Relaxed structures from a DFT study of these cases:
- tetrakis(dimethylamido)hafnium adsorbed on a full inhibitor layer of butylphosphonic acid (bound by BuPO3H2 + OH* → PC4H10O3* + H2O; 3.3 per nm²) on amorphous HfO2 with 6.7 OH per nm²
- the reaction [C4H10O3P]H* + Hf(NMe2)4 → [C4H10O3P]Hf(NMe2)3* + HNMe2 (Hf(NMe2)4 = tetrakis(dimethylamido)hafnium) at a full inhibitor layer of butylphosphonic acid (bound by BuPO3H2 + OH* → PC4H10O3* + H2O; 3.3 per nm²) on amorphous HfO2 with 6.7 OH per nm²
- the reaction Hf(NMe2)4 → HfC8H24N4(H)* (in which the surface's O-H bond parts, with what it took from the surface in brackets; Hf(NMe2)4 = tetrakis(dimethylamido)hafnium) at a full inhibitor layer of butylphosphonic acid (bound by BuPO3H2 + OH* → PC4H10O3* + H2O; 3.3 per nm²) on amorphous HfO2 with 6.7 OH per nm²
- the reaction O-H* + Hf(NMe2)4 → O-Hf(NMe2)3* + HNMe2 (Hf(NMe2)4 = tetrakis(dimethylamido)hafnium) at a full inhibitor layer of butylphosphonic acid (bound by BuPO3H2 + OH* → PC4H10O3* + H2O; 3.3 per nm²) on amorphous HfO2 with 6.7 OH per nm²
- tetrakis(dimethylamido)hafnium adsorbed on a full inhibitor layer of butylphosphonic acid (bound by BuPO3H2 + OH* → PC4H10O3* + H2O; 3.3 per nm²), less one molecule per cell, on amorphous HfO2 with 6.7 OH per nm²
- the reaction Hf(NMe2)4 → HfC8H24N4(H)* (in which the surface's O-H bond parts, with what it took from the surface in brackets; Hf(NMe2)4 = tetrakis(dimethylamido)hafnium) at a full inhibitor layer of butylphosphonic acid (bound by BuPO3H2 + OH* → PC4H10O3* + H2O; 3.3 per nm²), less one molecule per cell, on amorphous HfO2 with 6.7 OH per nm²
- the reaction O-H* + Hf(NMe2)4 → O-Hf(NMe2)3* + HNMe2 (Hf(NMe2)4 = tetrakis(dimethylamido)hafnium) at a full inhibitor layer of butylphosphonic acid (bound by BuPO3H2 + OH* → PC4H10O3* + H2O; 3.3 per nm²), less one molecule per cell, on amorphous HfO2 with 6.7 OH per nm²
- the reaction [C4H9O3P]H* + Hf(NMe2)4 → [C4H9O3P]Hf(NMe2)3* + HNMe2 (Hf(NMe2)4 = tetrakis(dimethylamido)hafnium) at a full inhibitor layer of butylphosphonic acid (bound by BuPO3H2 + OH* → PC4H10O3* + H2O; 3.3 per nm²), less one molecule per cell, on amorphous HfO2 with 6.7 OH per nm²

They can include metastable forms and reference structures, such as a clean host or a free molecule. Learned potentials proposed many of the starting structures, and made any amorphous part.

A slab (C24H74Hf29N4O71P4), relaxed in r2SCAN+rVV10 with the first 49 atoms held:
206
Lattice="11.0452 0 0 -0.3012 10.8186 0 0 0 35" pbc="T T F"
H 3.936 6.808 6
O 4.147 7.473 6.655
H 0.503 1.544 7.021
H 2.618 3.776 7.005
O 1.034 0.885 7.479
O 1.971 3.436 7.627
H 6.892 8.544 7.691
O 1.544 9.102 7.869
O 9.528 8.735 8.066
Hf 3.057 7.979 8.209
H 4.377 10.627 8.22
O 2.018 6.307 8.3
O 4.565 9.685 8.311
O 6.901 8.257 8.61
Hf -0.088 9.996 8.559
O 10.165 4.413 8.75
Hf 2.333 1.742 8.914
O 4.261 1.958 8.916
Hf 1.026 4.792 8.981
H 6.879 6.044 8.958
O 9.872 0.572 9.287
O 6.962 5.309 9.578
O 7.571 2.533 9.751
Hf 8.725 8.243 9.782
O 1.72 0.124 9.932
Hf 5.617 9.168 10.042
O 1.548 3.061 10.13
Hf 8.717 4.309 10.109
O 3.958 7.954 10.117
Hf 5.618 2.347 10.356
O 9.403 6.454 10.389
O 10.53 9.066 10.431
O 5.564 0.263 10.567
Hf 8.797 1.012 10.78
O 7.66 9.826 10.836
O 0.983 5.385 10.872
O 5.046 4.194 10.951
O 6.887 7.56 10.973
O 9.74 2.813 11.216
Hf 6.206 5.764 11.69
O 1.466 8.172 11.661
Hf 0.733 10.249 11.7
Hf -0.152 6.857 11.828
Hf 0.517 3.438 11.92
O 7.726 4.499 11.956
O 4.279 2.079 12.061
O 6.846 1.814 12.203
Hf 3.387 7.977 12.179
O 5.192 9.052 12.168
O 9.947 0.146 12.253
O 0.981 1.45 12.291
O 4.205 6.095 12.368
O 10.342 5.026 12.632
O 2.817 10.148 12.569
Hf 5.152 0.299 12.671
Hf 7.386 8.684 12.745
Hf 4.02 4.006 12.758
O 9.4 8.08 12.776
O 2.136 3.767 13.179
O 6.746 6.873 13.424
O 6.693 10.444 13.504
Hf 7.439 3.094 13.651
O 0.44 9.87 13.689
Hf 10.807 1.05 13.931
O 0.376 6.866 13.927
O 5.605 4.072 13.984
O 8.869 1.744 14.213
O -0.013 3.111 14.159
O 3.088 8.047 14.245
O 8.191 4.875 14.503
O 4.404 0.253 14.56
Hf 10.197 5.049 14.66
Hf 10.178 8.545 14.722
Hf 2.243 10.097 14.732
O 7.951 8.733 14.853
O 1.613 1.131 14.981
O 3.242 5.125 15.041
H 4.752 7.061 15.031
Hf 7.933 0.134 15.143
O 6.585 1.798 15.132
Hf 1.844 3.297 15.241
Hf 7.413 6.666 15.376
Hf 1.908 6.799 15.377
O 9.669 10.508 15.38
O 3.752 2.743 15.724
O 5.32 6.625 15.685
O 9.508 6.799 15.695
O 0.866 5.061 15.773
O 0.951 8.617 15.794
Hf 4.926 4.528 16.064
Hf 5.002 1.203 16.296
O 9.587 3.841 16.425
H 10.128 0.763 16.666
H 7.548 4.402 16.748
O 6.883 5.101 16.671
O 3.105 10.334 16.71
O 6.304 10.556 16.678
O 0.77 2.749 17.069
H 6.222 9.706 17.138
O 9.66 1.427 17.237
O 5.727 2.912 17.305
P 10.319 2.882 17.34
H 9.606 6.513 17.346
O 2.434 6.876 17.366
O 7.337 7.681 17.468
H 9.267 9.633 17.847
O 4.046 4.984 17.865
H 5.388 2.947 18.206
P 3.43 10.351 18.238
O 4.538 0.84 18.345
H 7.837 3.418 18.339
O 9.413 6.521 18.323
P 3.08 6.018 18.448
P 8.294 7.603 18.638
H 1.584 4.233 18.734
O 4.247 9.162 18.665
C 9.167 9.166 18.83
H 1.8 0.682 18.889
H 1.232 9.759 18.875
C 9.893 3.355 19.006
H 10.118 4.42 19.085
H 3.976 7.962 19.057
H 10.177 8.878 19.135
C 8.394 3.126 19.228
C 1.93 10.54 19.195
H 8.192 2.058 19.35
C 1.86 5.086 19.36
H 7.821 10.771 19.409
H 0.971 5.711 19.473
O 3.793 6.943 19.456
H 5.894 4.412 19.628
H 10.456 0.774 19.658
H 10.504 2.822 19.734
C 8.599 10.145 19.858
O 7.755 7.236 20.029
H 8.173 4.95 20.292
C 7.85 3.913 20.405
C 10.025 0.159 20.451
H 5.956 2.839 20.451
C 6.329 3.87 20.473
H 10.367 6.641 20.477
H 3.352 4.121 20.599
C 2.391 4.638 20.721
H 0.384 8.043 20.683
H 5.956 8.945 20.659
H 8.124 9.589 20.673
H 10.502 10.273 20.75
C 2.169 10.481 20.709
H 4.547 0.265 20.848
H 5.332 6.674 20.907
H 3.416 1.585 20.956
H 1.38 2.758 21.005
H 2.364 9.44 20.994
H 4.27 8.731 21.091
C -0.189 7.27 21.222
H 1.241 10.757 21.215
C 3.579 0.548 21.27
H 8.29 3.552 21.337
H 2.598 5.529 21.318
H 0.419 4.16 21.431
H 5.952 4.33 21.389
C 5.289 8.602 21.449
H 8.676 1.489 21.526
C 1.428 3.741 21.488
C 9.641 0.997 21.661
H 0.561 6.651 21.746
N 5.546 7.183 21.765
H 10.381 1.776 21.862
Hf 7.93 7.235 22.198
N 9.901 7.828 22.153
H 5.422 9.193 22.35
H 9.575 0.374 22.554
H 3.576 7.149 22.555
H 0.155 9.396 22.747
C 3.619 0.456 22.79
H 4.52 5.682 22.846
C 4.577 6.768 22.791
H 7.257 10.261 22.764
C 1.837 3.594 22.947
H 2.859 3.217 23.032
H 9.665 3.903 23.122
H 10.364 5.534 23.099
H 3.48 10.242 23.114
H 2.674 0.786 23.229
H 4.418 1.069 23.213
N 8.263 5.486 23.181
C 10.601 8.579 23.176
H 7.231 3.64 23.346
H 1.182 2.908 23.488
H 1.797 4.563 23.454
C 9.559 4.928 23.51
H 6.238 5.08 23.615
H 0.26 7.933 23.729
C 7.23 4.658 23.767
H 4.886 7.166 23.759
N 7.453 8.428 23.796
C 7.233 9.858 23.778
H 9.9 9.003 23.892
H 6.261 10.129 24.223
H 8.003 10.39 24.359
H 9.697 4.871 24.601
H 7.379 4.556 24.853
H 7.6 6.889 25.226
C 7.44 7.964 25.173
H 6.483 8.2 25.666
H 8.228 8.453 25.766

A slab (C22H67Hf29N3O71P4), relaxed in r2SCAN+rVV10 with the first 49 atoms held:
196
Lattice="11.0452 0 0 -0.3012 10.8186 0 0 0 35" pbc="T T F"
H 3.936 6.808 6
O 4.147 7.473 6.655
H 0.503 1.544 7.021
H 2.618 3.776 7.005
O 1.034 0.885 7.479
O 1.971 3.436 7.627
H 6.892 8.544 7.691
O 1.544 9.102 7.869
O 9.528 8.735 8.066
Hf 3.057 7.979 8.209
H 4.377 10.627 8.22
O 2.018 6.307 8.3
O 4.565 9.685 8.311
O 6.901 8.257 8.61
Hf -0.088 9.996 8.559
O 10.165 4.413 8.75
Hf 2.333 1.742 8.914
O 4.261 1.958 8.916
Hf 1.026 4.792 8.981
H 6.879 6.044 8.958
O 9.872 0.572 9.287
O 6.962 5.309 9.578
O 7.571 2.533 9.751
Hf 8.725 8.243 9.782
O 1.72 0.124 9.932
Hf 5.617 9.168 10.042
O 1.548 3.061 10.13
Hf 8.717 4.309 10.109
O 3.958 7.954 10.117
Hf 5.618 2.347 10.356
O 9.403 6.454 10.389
O 10.53 9.066 10.431
O 5.564 0.263 10.567
Hf 8.797 1.012 10.78
O 7.66 9.826 10.836
O 0.983 5.385 10.872
O 5.046 4.194 10.951
O 6.887 7.56 10.973
O 9.74 2.813 11.216
Hf 6.206 5.764 11.69
O 1.466 8.172 11.661
Hf 0.733 10.249 11.7
Hf -0.152 6.857 11.828
Hf 0.517 3.438 11.92
O 7.726 4.499 11.956
O 4.279 2.079 12.061
O 6.846 1.814 12.203
Hf 3.387 7.977 12.179
O 5.192 9.052 12.168
O 9.942 0.151 12.263
O 0.981 1.45 12.304
O 4.205 6.093 12.371
O 10.35 5.024 12.643
O 2.815 10.142 12.567
Hf 5.16 0.305 12.665
Hf 7.391 8.697 12.736
Hf 4.021 4.002 12.763
O 9.404 8.077 12.764
O 2.136 3.773 13.187
O 6.743 6.878 13.408
O 6.683 10.45 13.511
Hf 7.431 3.09 13.663
O 0.437 9.871 13.692
Hf 10.812 1.05 13.95
O 0.374 6.872 13.937
O 5.602 4.074 13.994
O 8.868 1.743 14.229
O -0.006 3.111 14.184
O 3.08 8.04 14.238
O 4.383 0.321 14.53
O 8.197 4.861 14.51
Hf 10.204 5.051 14.674
Hf 10.176 8.545 14.721
Hf 2.259 10.096 14.709
O 7.963 8.741 14.813
O 1.617 1.119 15.015
H 4.737 7.03 15.011
O 3.236 5.121 15.069
Hf 7.928 0.138 15.15
O 6.582 1.805 15.151
Hf 1.848 3.312 15.261
Hf 7.402 6.66 15.336
Hf 1.914 6.814 15.403
O 9.664 10.515 15.406
O 3.756 2.749 15.724
O 5.313 6.604 15.664
O 9.496 6.798 15.7
O 0.867 5.084 15.794
O 0.948 8.621 15.805
Hf 4.915 4.522 16.095
Hf 4.977 1.192 16.303
O 9.608 3.841 16.46
O 3.288 10.15 16.609
H 10.142 0.783 16.702
O 6.878 5.118 16.684
O 6.305 10.59 16.708
H 7.544 4.421 16.77
O 0.808 2.787 17.101
H 6.207 9.717 17.123
O 9.723 1.435 17.323
O 5.706 2.886 17.344
O 7.31 7.814 17.27
P 10.359 2.903 17.384
H 9.498 6.488 17.363
O 2.524 6.937 17.378
O 4.019 4.97 17.898
H 9.489 9.527 18.086
H 5.347 2.936 18.237
P 3.407 10.237 18.17
O 4.266 0.848 18.32
O 9.217 6.508 18.322
H 7.897 3.571 18.408
H 1.421 9.072 18.369
H 1.127 10.807 18.406
P 3.145 6.083 18.488
P 8.116 7.623 18.525
O 4.375 9.223 18.731
C 1.756 10.012 18.824
H 1.58 4.377 18.924
C 9.038 9.098 18.987
H 8.033 0.005 19.13
C 9.948 3.391 19.055
H 10.212 4.447 19.147
H 4.136 7.986 19.099
H 8.214 2.137 19.324
C 8.445 3.204 19.276
C 1.849 5.298 19.45
H 0.975 5.959 19.418
O 3.946 6.97 19.461
H 9.867 8.709 19.59
H 10.542 2.827 19.777
H 5.875 4.286 19.784
O 7.307 7.211 19.766
C 8.272 10.144 19.795
H 10.12 0.764 20.17
C 1.672 9.974 20.347
H 6.108 2.648 20.424
H 8.098 4.975 20.42
H 7.488 9.666 20.398
H 1.453 1.224 20.492
C 7.879 3.907 20.498
C 6.369 3.703 20.567
H 0.698 9.565 20.634
C 9.486 0.087 20.749
H 2.421 9.277 20.742
H 5.347 10.178 20.673
H 3.142 0.912 20.792
H 3.207 4.478 20.923
C 2.257 5.025 20.898
C 2.136 0.527 20.99
H 9.652 6.484 21.119
H 9.854 10.183 21.225
H 1.155 3.226 21.32
H 7.947 1.464 21.425
H 8.368 3.549 21.409
H 2.448 5.984 21.388
H 5.956 4.026 21.52
H 0.218 4.689 21.501
C 1.205 4.255 21.688
Hf 7.006 7.612 21.749
H 10.816 7.679 21.712
C 8.729 0.829 21.84
C 5.205 10.228 21.752
H 4.125 10.19 21.94
C 9.95 7.062 21.999
H 5.865 0.384 22.111
H 9.397 1.459 22.433
N 5.872 9.137 22.437
H 8.247 0.114 22.51
C 1.853 0.506 22.485
H 4.381 6.582 22.515
N 8.856 7.877 22.495
H 0.809 0.246 22.679
H 10.3 6.352 22.764
H 2.047 1.474 22.95
H 4.63 4.882 22.916
N 6.385 6.073 22.914
H 2.173 10.582 22.995
C 4.964 5.904 23.146
C 1.49 4.255 23.183
H 2.467 3.814 23.399
H 10.081 9.32 23.436
H 6.936 4.125 23.527
H 1.501 5.275 23.578
H 8.236 5.327 23.554
H 0.739 3.687 23.737
C 7.17 5.181 23.734
C 9.253 8.633 23.664
C 5.604 9.189 23.865
H 8.421 9.226 24.044
H 4.523 9.156 24.068
H 4.699 6.104 24.196
H 5.992 10.118 24.308
H 6.068 8.347 24.385
H 9.595 7.966 24.469
H 6.979 5.347 24.806

A slab (C20H65Hf29N4O69P3), relaxed in r2SCAN+rVV10 with the first 49 atoms held:
190
Lattice="11.0452 0 0 -0.3012 10.8186 0 0 0 32.5" pbc="T T F"
H 3.936 6.808 6
O 4.147 7.473 6.655
H 0.503 1.544 7.021
H 2.618 3.776 7.005
O 1.034 0.885 7.479
O 1.971 3.436 7.627
H 6.892 8.544 7.691
O 1.544 9.102 7.869
O 9.528 8.735 8.066
Hf 3.057 7.979 8.209
H 4.377 10.627 8.22
O 2.018 6.307 8.3
O 4.565 9.685 8.312
O 6.901 8.257 8.61
Hf -0.088 9.996 8.559
O 10.165 4.413 8.75
Hf 2.333 1.742 8.914
O 4.261 1.958 8.916
Hf 1.026 4.792 8.981
H 6.879 6.044 8.958
O 9.872 0.572 9.287
O 6.962 5.309 9.578
O 7.571 2.533 9.751
Hf 8.725 8.243 9.782
O 1.72 0.124 9.932
Hf 5.617 9.168 10.042
O 1.548 3.061 10.13
Hf 8.717 4.309 10.109
O 3.958 7.954 10.117
Hf 5.618 2.347 10.356
O 9.403 6.454 10.389
O 10.53 9.066 10.431
O 5.564 0.263 10.567
Hf 8.797 1.012 10.78
O 7.66 9.826 10.836
O 0.983 5.385 10.872
O 5.046 4.194 10.951
O 6.887 7.56 10.973
O 9.74 2.813 11.216
Hf 6.206 5.764 11.69
O 1.466 8.172 11.661
Hf 0.733 10.249 11.7
Hf -0.152 6.857 11.828
Hf 0.517 3.438 11.92
O 7.726 4.499 11.956
O 4.279 2.079 12.061
O 6.846 1.814 12.203
Hf 3.387 7.977 12.179
O 5.192 9.052 12.168
O 9.922 0.161 12.278
O 0.965 1.45 12.307
O 4.209 6.1 12.371
O 2.807 10.149 12.565
Hf 5.172 0.309 12.674
O 10.362 5.029 12.666
Hf 7.399 8.706 12.738
Hf 4.029 4.006 12.757
O 9.406 8.087 12.768
O 2.139 3.772 13.16
O 6.787 6.861 13.394
O 6.682 10.451 13.519
Hf 7.466 3.085 13.646
O 0.42 9.871 13.689
O 5.642 4.108 13.946
O 0.394 6.875 13.936
Hf 10.799 1.049 13.968
O 0.004 3.112 14.213
O 3.096 8.038 14.225
O 8.872 1.751 14.278
O 4.405 0.241 14.558
O 8.242 4.805 14.553
Hf 10.246 5.07 14.708
Hf 10.166 8.548 14.736
Hf 2.248 10.09 14.685
O 7.953 8.737 14.832
H 4.762 6.925 14.918
O 1.641 1.101 14.992
O 3.274 5.08 15.039
O 6.544 1.854 15.098
Hf 7.89 0.133 15.195
Hf 1.905 3.306 15.227
Hf 7.449 6.62 15.301
Hf 1.944 6.822 15.389
O 9.655 10.524 15.453
O 5.332 6.527 15.592
O 3.807 2.714 15.687
O 9.487 6.812 15.652
O 0.924 5.094 15.799
O 0.958 8.612 15.8
Hf 4.972 4.444 16.024
Hf 5.071 1.106 16.307
H 10.115 0.815 16.724
O 9.677 3.926 16.663
O 6.895 5.138 16.719
O 3.183 10.135 16.669
O 6.288 10.571 16.681
H 7.565 4.455 16.871
H 6.659 8.802 16.91
O 0.897 2.764 17.011
O 6.963 7.896 17.182
O 2.77 7.074 17.274
O 9.786 1.485 17.388
O 5.735 2.842 17.38
P 10.487 2.918 17.442
H 6.181 7.465 17.573
H 0.694 10.017 17.717
O 4.149 5.029 17.868
H 1.183 0.897 18.147
P 2.905 10.552 18.124
H 5.232 2.92 18.199
O 4.026 1.005 18.292
P 3.554 6.343 18.361
C 1.157 10.701 18.439
H 8.604 5.572 18.537
H 6.019 9.911 18.617
H 8.301 9.242 18.673
H 8.341 0.171 18.761
H 3.896 8.64 18.849
O 4.653 7.309 18.9
H 1.469 5.635 19.127
H 8.862 7.214 19.098
O 3.403 9.474 19.14
C 10.535 3.276 19.208
H 6.708 4.307 19.327
H 10.463 4.361 19.309
C 7.901 10.046 19.289
C 8.565 6.214 19.425
H 0.5 2.999 19.524
N 6.458 9.816 19.541
H 8.493 2.798 19.739
C 2.368 5.97 19.657
H 6.37 1.058 19.865
C 0.719 10.362 19.863
H 10.674 10.458 19.912
H 9.63 1.491 19.962
N 7.247 6.221 20.012
C 9.506 2.569 20.084
H 9.325 5.86 20.14
H 2.115 6.921 20.139
H 0.944 9.311 20.073
H 2.953 3.968 20.184
H 8.417 10.072 20.247
C 6.733 4.89 20.257
C 6.24 0.103 20.381
H 5.707 4.934 20.635
Hf 6.156 7.797 20.594
H 4.877 10.777 20.573
H 1.432 1.469 20.719
C 2.796 4.93 20.687
H 2.737 0.322 20.905
C 1.646 0.418 20.942
H 7.334 4.346 20.999
H 3.753 5.222 21.125
H 9.251 7.822 21.241
H 6.795 0.114 21.316
H 3.272 8.875 21.342
H 0.798 4.536 21.362
C 9.651 2.91 21.562
H 9.519 3.987 21.714
C 1.77 4.773 21.802
H 10.674 2.682 21.881
N 4.686 7.45 21.962
C 8.862 8.301 22.139
N 7.429 8.489 22.071
H 7.636 2.364 22.167
C 3.501 8.239 22.199
C 1.146 0.067 22.335
H 8.813 1.06 22.301
H 2.322 2.745 22.318
H 1.639 5.734 22.312
H 9.394 9.259 22.258
H 0.074 0.262 22.426
C 8.672 2.136 22.432
H 2.619 7.607 22.385
H 1.004 9.825 22.549
C 2.157 3.704 22.812
H 5.923 6.042 22.923
H 9.148 7.678 23.001
H 1.654 0.644 23.109
C 4.99 6.591 23.087
H 3.61 8.888 23.085
H 3.085 3.964 23.328
H 4.194 5.853 23.258
C 6.986 9.187 23.261
H 5.905 9.342 23.251
H 7.465 10.173 23.362
H 8.805 2.361 23.492
H 1.384 3.563 23.57
H 5.106 7.165 24.019
H 7.239 8.626 24.174

A slab (C20H65Hf29N4O69P3), relaxed in r2SCAN+rVV10 with the first 49 atoms held:
190
Lattice="11.0452 0 0 -0.3012 10.8186 0 0 0 32.5" pbc="T T F"
H 3.936 6.808 6
O 4.147 7.473 6.655
H 0.503 1.544 7.021
H 2.618 3.776 7.005
O 1.034 0.885 7.479
O 1.971 3.436 7.627
H 6.892 8.544 7.691
O 1.544 9.102 7.869
O 9.528 8.735 8.066
Hf 3.057 7.979 8.209
H 4.377 10.627 8.22
O 2.018 6.307 8.3
O 4.565 9.685 8.312
O 6.901 8.257 8.61
Hf -0.088 9.996 8.559
O 10.165 4.413 8.75
Hf 2.333 1.742 8.914
O 4.261 1.958 8.916
Hf 1.026 4.792 8.981
H 6.879 6.044 8.958
O 9.872 0.572 9.287
O 6.962 5.309 9.578
O 7.571 2.533 9.751
Hf 8.725 8.243 9.782
O 1.72 0.124 9.932
Hf 5.617 9.168 10.042
O 1.548 3.061 10.13
Hf 8.717 4.309 10.109
O 3.958 7.954 10.117
Hf 5.618 2.347 10.356
O 9.403 6.454 10.389
O 10.53 9.066 10.431
O 5.564 0.263 10.567
Hf 8.797 1.012 10.78
O 7.66 9.826 10.836
O 0.983 5.385 10.872
O 5.046 4.194 10.951
O 6.887 7.56 10.973
O 9.74 2.813 11.216
Hf 6.206 5.764 11.69
O 1.466 8.172 11.661
Hf 0.733 10.249 11.7
Hf -0.152 6.857 11.828
Hf 0.517 3.438 11.92
O 7.726 4.499 11.956
O 4.279 2.079 12.061
O 6.846 1.814 12.203
Hf 3.387 7.977 12.179
O 5.192 9.052 12.168
O 9.924 0.16 12.278
O 0.97 1.448 12.31
O 4.206 6.1 12.371
O 2.809 10.147 12.569
Hf 5.174 0.31 12.675
O 10.359 5.029 12.659
Hf 7.4 8.711 12.736
Hf 4.023 4.003 12.751
O 9.407 8.085 12.769
O 2.137 3.773 13.169
O 6.777 6.872 13.39
O 6.681 10.453 13.52
Hf 7.465 3.088 13.643
O 0.424 9.872 13.692
O 5.637 4.11 13.936
O 0.398 6.874 13.941
Hf 10.801 1.05 13.97
O 0.007 3.112 14.206
O 3.087 8.031 14.232
O 8.873 1.754 14.272
O 8.227 4.825 14.525
O 4.404 0.246 14.56
Hf 10.234 5.074 14.699
Hf 10.165 8.549 14.735
Hf 2.253 10.086 14.683
O 7.956 8.744 14.827
H 4.756 6.906 14.887
O 1.638 1.101 15.008
O 6.539 1.857 15.092
O 3.261 5.081 15.056
Hf 7.893 0.138 15.194
Hf 1.895 3.306 15.238
Hf 7.442 6.63 15.293
Hf 1.939 6.817 15.412
O 9.656 10.529 15.455
O 5.32 6.524 15.574
O 9.481 6.816 15.647
O 3.803 2.712 15.687
O 0.909 5.093 15.803
O 0.96 8.611 15.805
Hf 4.976 4.438 16.009
Hf 5.074 1.106 16.311
O 9.631 3.906 16.563
H 10.086 0.831 16.743
O 6.895 5.151 16.711
O 3.214 10.107 16.668
O 6.3 10.58 16.688
H 7.575 4.482 16.882
H 6.674 8.832 16.89
O 0.847 2.784 17.039
O 6.923 7.906 17.152
O 9.742 1.499 17.4
O 5.749 2.839 17.372
P 10.422 2.945 17.414
O 2.696 7.027 17.362
H 6.107 7.517 17.513
H 0.733 9.893 17.617
O 4.168 5.025 17.843
H 1.125 0.811 17.916
P 2.875 10.555 18.101
H 5.279 2.942 18.207
O 3.958 1.03 18.273
C 1.113 10.654 18.311
P 3.534 6.29 18.405
H 6.076 9.714 18.62
H 8.252 10.343 18.699
H 3.795 8.651 18.839
H 6.464 5.522 19.001
O 4.613 7.274 18.961
C 10.328 3.432 19.147
H 8.221 8.615 19.107
H 10.082 4.5 19.154
O 3.39 9.509 19.155
H 1.539 5.413 19.283
C 7.916 9.608 19.436
H 0.299 3.342 19.539
H 6.878 0.977 19.598
H 8.336 2.773 19.639
N 6.441 9.681 19.577
H 10.516 10.413 19.639
C 0.563 10.415 19.714
C 2.462 5.77 19.751
H 9.575 1.581 19.952
C 9.354 2.65 20.023
H 3.312 3.809 20.008
H 7.779 4.906 20.005
C 6.702 5.12 19.984
H 5.326 0.333 20.135
H 6.178 4.153 20.078
H 0.851 9.414 20.055
C 6.4 0.176 20.171
H 2.212 6.658 20.343
H 1.054 1.63 20.373
H 8.361 9.83 20.403
C 3.089 4.685 20.628
C 1.284 0.629 20.75
H 2.371 0.605 20.876
Hf 5.648 7.922 20.899
H 4.051 5.045 21.012
N 6.33 6.025 21.048
H 6.761 0.201 21.199
H 1.294 3.794 21.408
C 9.422 3.09 21.479
H 9.296 4.177 21.536
H 8.625 7.468 21.515
H 3.784 10.137 21.547
C 2.202 4.266 21.794
H 10.423 2.885 21.869
H 10.551 0.483 21.971
H 7.374 2.588 21.979
H 2.303 9.292 21.976
C 0.589 0.404 22.085
N 4.051 8.126 22.112
H 3.251 2.416 22.22
C 3.365 9.393 22.226
H 8.536 1.316 22.348
C 8.384 2.398 22.349
H 1.868 5.153 22.341
C 6.605 5.448 22.349
N 7.013 8.559 22.319
H 9.098 8.974 22.323
C 8.394 8.127 22.356
H 6.003 4.539 22.509
H 7.658 5.158 22.453
H 0.497 10.226 22.479
C 2.914 3.314 22.745
H 0.9 1.131 22.837
H 4.062 6.231 23.026
H 6.375 6.155 23.148
H 3.797 3.788 23.182
H 2.538 7.117 23.173
C 3.632 7.223 23.162
H 3.429 9.797 23.249
H 8.614 7.575 23.284
H 8.43 2.738 23.386
C 6.732 9.386 23.472
H 5.698 9.732 23.469
H 7.383 10.275 23.512
H 2.267 3.001 23.566
H 3.931 7.596 24.154
H 6.9 8.837 24.414
